Relaxed point defects in Pb2ScNbO6 (R3)

Each is one defect in a periodic cell, named by the atoms that it adds and removes. Nearby atoms may have rearranged, and its site needn't be the most stable one. Unless it was free, the lattice is the bulk crystal's, which may come from another functional.

Tl in place of one Pb atom (Nb6O36Pb11Sc6Tl, charge +1), loosely relaxed in r2SCAN:
60
Lattice="5.7628 -6.6543 -4.7451 -2.8814 8.3179 -4.7451 5.7628 6.6543 4.7451" pbc="T T T"
Sc 2.887 1.701 -9.286
Nb 2.855 4.964 -6.939
O 4.185 -0.59 -6.008
O 6.033 1.7 -5.991
O 4.212 3.93 -5.964
O 1.344 4.373 -5.928
Pb 2.878 1.649 -5.486
Pb 0.018 6.748 -5.489
Pb 5.761 6.668 -5.469
Sc 2.898 -1.688 -4.563
Sc 5.768 3.327 -4.569
Sc -0.029 3.364 -4.565
Sc 2.847 8.297 -4.56
O 5.402 -4.861 -3.563
O 7.481 -3.116 -3.557
O 4.679 -2.262 -3.599
O 2.634 0.077 -3.565
O 4.344 2.228 -3.575
O 5.502 5.101 -3.55
O -0.387 5.192 -3.587
O 1.53 7.089 -3.567
O -1.042 8.012 -3.563
O 7.401 2.632 -3.534
O 1.608 2.659 -3.545
O 7.272 7.24 -3.499
O 4.514 7.679 -3.526
Pb 5.728 0.043 -3.188
Pb 8.607 4.948 -3.162
Pb 2.972 4.967 -3.192
Pb 5.748 9.915 -3.201
Tl 0.021 9.977 -3.068
Nb 8.624 1.648 -2.178
Nb 2.871 1.668 -2.22
Nb 0.052 6.63 -2.183
Nb 5.772 6.658 -2.177
Nb 2.875 11.706 -2.181
O 6.051 -1.647 -1.28
O 4.212 0.606 -1.252
O 4.179 10.568 -1.268
O 10.003 0.654 -1.206
O 1.31 1.019 -1.239
O 3.126 3.343 -1.25
O 8.885 3.346 -1.223
O 7.089 5.62 -1.18
O 4.2 5.989 -1.211
O 5.952 8.326 -1.182
O 1.291 11.031 -1.219
O 7.094 1.055 -1.122
O 1.303 5.627 -1.138
O 3.12 13.288 -1.127
Pb 0.028 3.26 -0.762
Pb 5.728 3.324 -0.749
Pb 2.893 8.316 -0.729
Sc 2.925 4.958 0.209
O 5.12 1.733 1.188
O 7.251 3.755 1.179
O 4.622 4.417 1.201
O 4.356 8.892 1.203
O 2.623 6.705 1.252
Pb 5.744 6.764 1.525

Tl in place of one Pb atom (Nb6O36Pb11Sc6Tl, atomic moments summing to 0.9 μB), loosely relaxed in r2SCAN:
60
Lattice="5.7628 -6.6543 -4.7451 -2.8814 8.3179 -4.7451 5.7628 6.6543 4.7451" pbc="T T T"
Sc 2.876 1.683 -9.298
Nb 2.874 4.963 -6.934
O 4.203 -0.653 -5.982
O 1.314 4.348 -5.958
O 5.97 1.652 -5.926
O 4.192 3.996 -5.899
Pb 2.903 1.651 -5.467
Pb -0.007 6.673 -5.468
Pb 5.743 6.651 -5.46
Sc 2.89 -1.672 -4.56
Sc -0.004 3.341 -4.561
Sc 5.771 3.324 -4.579
Sc 2.864 8.304 -4.561
O 5.461 -4.875 -3.55
O 7.291 -2.843 -3.56
O 4.578 -2.294 -3.571
O 2.643 0.097 -3.558
O 4.356 2.236 -3.555
O 1.64 2.65 -3.555
O -0.306 5.112 -3.565
O -1.197 7.72 -3.554
O 7.417 2.65 -3.545
O 5.501 5.091 -3.546
O 1.493 7.171 -3.55
O 7.243 7.224 -3.545
O 4.518 7.647 -3.549
Tl 0.002 9.978 -3.256
Pb 5.738 -0.009 -3.181
Pb 2.932 4.983 -3.175
Pb 8.657 4.984 -3.17
Pb 5.728 9.977 -3.177
Nb 2.882 1.67 -2.206
Nb 8.631 1.657 -2.195
Nb 0.032 6.653 -2.185
Nb 5.775 6.657 -2.19
Nb 2.862 11.671 -2.184
O 5.981 -1.637 -1.252
O 4.228 0.638 -1.228
O 10.001 0.652 -1.221
O 1.328 1.009 -1.221
O 7.102 1.011 -1.18
O 8.857 3.344 -1.228
O 3.109 3.35 -1.236
O 1.335 5.617 -1.189
O 7.104 5.641 -1.199
O 4.211 5.993 -1.213
O 5.956 8.335 -1.216
O 4.22 10.614 -1.236
O 1.361 11.011 -1.156
Pb 0.008 3.324 -0.727
Pb 5.772 3.321 -0.715
Pb 2.893 8.326 -0.721
Sc 2.904 4.982 0.192
O 5.435 1.763 1.186
O 7.264 3.846 1.191
O 4.573 4.362 1.199
O 2.631 6.739 1.207
O 4.362 8.878 1.186
Pb 5.756 6.707 1.571
O 5.992 5.014 3.543

Tl in place of one Pb atom (Nb13O78Pb25Sc13Tl, charge -1), relaxed in r2SCAN:
130
Lattice="-2.8814 11.645 4.7451 11.5256 -3.3272 4.7451 8.6442 8.3179 -4.7451" pbc="T T T"
Sc 8.642 8.318 -4.556
O 7.253 7.206 -3.523
O 10.299 7.669 -3.524
O 8.374 10.076 -3.524
Nb 5.768 6.66 -2.175
Nb 11.515 6.656 -2.175
Nb 8.646 11.635 -2.174
O 3.134 3.366 -1.232
O 7.093 5.627 -1.199
O 12.854 5.613 -1.215
O 4.194 6.02 -1.217
O 9.956 6.001 -1.209
O 15.683 6.023 -1.233
O 5.979 8.336 -1.207
O 11.745 8.319 -1.198
O 9.99 10.612 -1.207
O 7.087 11.002 -1.2
O 8.877 13.316 -1.216
O 7.108 15.56 -1.232
Pb 5.748 3.32 -0.712
Pb 8.641 8.319 -0.708
Pb 14.417 8.31 -0.713
Pb 5.762 13.323 -0.713
Sc 2.879 4.993 0.2
Sc 8.638 4.977 0.207
Sc 14.405 4.987 0.199
Sc 5.752 9.993 0.207
Sc 11.538 9.983 0.207
Sc 8.645 14.972 0.199
O 5.488 1.768 1.206
O 11.263 1.768 1.188
O 1.488 3.853 1.186
O 7.24 3.88 1.204
O 13.008 3.882 1.202
O 4.538 4.335 1.189
O 10.31 4.339 1.197
O 16.085 4.353 1.186
O 2.617 6.753 1.202
O 8.378 6.758 1.191
O 14.14 6.753 1.189
O 4.364 8.861 1.199
O 10.123 8.87 1.191
O 15.89 8.859 1.205
O 1.66 9.319 1.187
O 7.422 9.322 1.19
O 13.185 9.319 1.204
O 5.502 11.75 1.204
O 11.252 11.75 1.199
O 7.247 13.861 1.19
O 13.003 13.862 1.187
O 4.548 14.322 1.205
O 10.301 14.315 1.201
O 8.352 16.744 1.186
Pb 8.656 1.596 1.584
Pb 14.431 1.633 1.59
Pb 2.868 1.658 1.575
Pb -0.037 6.647 1.59
Pb 17.298 6.644 1.575
Pb 5.767 6.655 1.586
Pb 11.527 6.656 1.586
Pb 8.641 11.641 1.586
Pb 2.815 11.668 1.584
Pb 14.459 11.691 1.583
Pb 5.765 16.65 1.575
Pb 11.539 16.671 1.589
Nb 5.763 3.324 2.556
Nb 11.528 3.324 2.557
Nb 2.876 8.315 2.558
Nb 8.643 8.316 2.557
Nb 14.407 8.32 2.557
Nb 5.759 13.307 2.556
Nb 11.524 13.312 2.557
O 8.81 0.025 3.533
O 12.862 2.287 3.531
O 4.197 2.685 3.535
O 9.969 2.661 3.526
O 5.96 5.01 3.523
O 11.734 4.993 3.544
O 4.217 7.299 3.545
O 10.003 7.297 3.516
O 15.741 7.281 3.535
O 7.078 7.648 3.516
O 12.846 7.647 3.522
O 1.31 7.675 3.53
O 3.078 9.995 3.528
O 8.843 10.005 3.516
O 1.378 12.317 3.533
O 7.12 12.292 3.524
O 12.877 12.294 3.528
O 4.219 12.649 3.549
O 15.739 12.608 3.532
O 9.974 12.657 3.544
O 5.986 14.981 3.536
O 11.752 14.987 3.53
O 7.101 2.32 3.551
O 14.605 9.979 3.551
Pb 2.888 4.99 4.037
Pb 14.401 4.998 4.037
Pb 8.637 14.965 4.037
Pb 14.409 14.978 4.05
Pb 11.527 -0.007 4.05
Pb 8.632 4.939 4.054
Pb -0.009 9.981 4.05
Pb 5.724 10.014 4.054
Pb 11.571 9.997 4.054
Sc 8.645 1.651 4.948
Sc 5.767 6.655 4.946
Sc 11.52 6.657 4.946
Sc 2.87 11.649 4.948
Sc 8.642 11.639 4.947
Sc 14.415 11.653 4.948
O 10.316 0.994 5.938
O 8.42 3.39 5.945
O 1.464 10.529 5.939
O 13.02 10.589 5.945
O 4.486 10.971 5.945
O 14.146 13.428 5.938
O 10.12 5.543 5.958
O 7.357 5.854 5.952
O 5.501 8.424 5.958
O 11.417 8.435 5.953
O 7.154 10.66 5.953
O 10.307 10.983 5.957
Tl 8.644 8.316 6.129
Nb 8.649 5.016 7.32
Nb 5.782 9.964 7.319
Nb 11.5 9.972 7.32
O 8.85 6.584 8.399
O 7.036 9.002 8.4
O 10.038 9.364 8.399
